Relaxed structures: Mg2ZnBN3

In Mg2ZnBN3, every Zn atom was replaced by Cd or Hg. Each began in the structure of Mg2ZnBN3, and the atoms and the lattice relaxed within its symmetry.

Mg2ZnBN3 (P63/mmc), relaxed in GAM (VASP):
{"group": "P6_3/mmc", "cell": {"a": 3.511, "c": 16.605}, "sites": [["B", "2a", 0, 0, 0], ["Mg", "4f", "1/3", "2/3", 0.1225], ["N", "2c", "1/3", "2/3", 0.25], ["N", "4e", 0, 0, 0.081], ["Zn", "2b", 0, 0, 0.25]]}

Mg2ZnBN3 (P63/mmc), relaxed in LDA (SIESTA):
{"group": "P6_3/mmc", "cell": {"a": 3.406, "c": 16.428}, "sites": [["B", "2a", 0, 0, 0], ["Mg", "4f", "1/3", "2/3", 0.1236], ["N", "2c", "1/3", "2/3", 0.25], ["N", "4e", 0, 0, 0.0821], ["Zn", "2b", 0, 0, 0.25]]}

Mg2CdBN3 (P63/mmc), relaxed in GAM (VASP):
{"group": "P6_3/mmc", "cell": {"a": 3.749, "c": 16.53}, "sites": [["B", "2a", 0, 0, 0], ["Cd", "2b", 0, 0, 0.25], ["Mg", "4f", "1/3", "2/3", 0.1216], ["N", "2c", "1/3", "2/3", 0.25], ["N", "4e", 0, 0, 0.0817]]}

Mg2CdBN3 (P63/mmc), relaxed in LDA (SIESTA):
{"group": "P6_3/mmc", "cell": {"a": 3.644, "c": 16.293}, "sites": [["B", "2a", 0, 0, 0], ["Cd", "2b", 0, 0, 0.25], ["Mg", "4f", "1/3", "2/3", 0.1216], ["N", "2c", "1/3", "2/3", 0.25], ["N", "4e", 0, 0, 0.0833]]}

Mg2HgBN3 (P63/mmc), unstable to distortion according to a learned potential, relaxed in PBEsol (VASP):
{"group": "P6_3/mmc", "cell": {"a": 3.691, "c": 16.715}, "sites": [["B", "2a", 0, 0, 0], ["Hg", "2b", 0, 0, 0.25], ["Mg", "4f", "1/3", "2/3", 0.1205], ["N", "2c", "1/3", "2/3", 0.25], ["N", "4e", 0, 0, 0.0808]]}

Mg2HgBN3 (P63/mmc), unstable to distortion according to a learned potential, relaxed in GAM (VASP):
{"group": "P6_3/mmc", "cell": {"a": 3.774, "c": 16.901}, "sites": [["B", "2a", 0, 0, 0], ["Hg", "2b", 0, 0, 0.25], ["Mg", "4f", "1/3", "2/3", 0.1199], ["N", "2c", "1/3", "2/3", 0.25], ["N", "4e", 0, 0, 0.08]]}

Mg2HgBN3 (P63/mmc), unstable to distortion according to a learned potential, relaxed in LDA (SIESTA):
{"group": "P6_3/mmc", "cell": {"a": 3.67, "c": 16.517}, "sites": [["B", "2a", 0, 0, 0], ["Hg", "2b", 0, 0, 0.25], ["Mg", "4f", "1/3", "2/3", 0.1212], ["N", "2c", "1/3", "2/3", 0.25], ["N", "4e", 0, 0, 0.0822]]}

Mg2CdBN3 (P63/mmc), held on the lattice of Mg2ZnBN3, relaxed in r2SCAN (VASP):
{"group": "P6_3/mmc", "cell": {"a": 3.443, "c": 16.471}, "sites": [["B", "2a", 0, 0, 0], ["Cd", "2b", 0, 0, 0.25], ["Mg", "4f", "1/3", "2/3", 0.1217], ["N", "2c", "1/3", "2/3", 0.25], ["N", "4e", 0, 0, 0.0809]]}

Mg2CdBN3 (P63/mmc), held on the lattice of Mg2ZnBN3, relaxed in GAM (VASP):
{"group": "P6_3/mmc", "cell": {"a": 3.511, "c": 16.606}, "sites": [["B", "2a", 0, 0, 0], ["Cd", "2b", 0, 0, 0.25], ["Mg", "4f", "1/3", "2/3", 0.1212], ["N", "2c", "1/3", "2/3", 0.25], ["N", "4e", 0, 0, 0.0807]]}

Mg2CdBN3 (P63/mmc), held on the lattice of Mg2ZnBN3, relaxed in LDA (SIESTA):
{"group": "P6_3/mmc", "cell": {"a": 3.406, "c": 16.428}, "sites": [["B", "2a", 0, 0, 0], ["Cd", "2b", 0, 0, 0.25], ["Mg", "4f", "1/3", "2/3", 0.1218], ["N", "2c", "1/3", "2/3", 0.25], ["N", "4e", 0, 0, 0.0818]]}
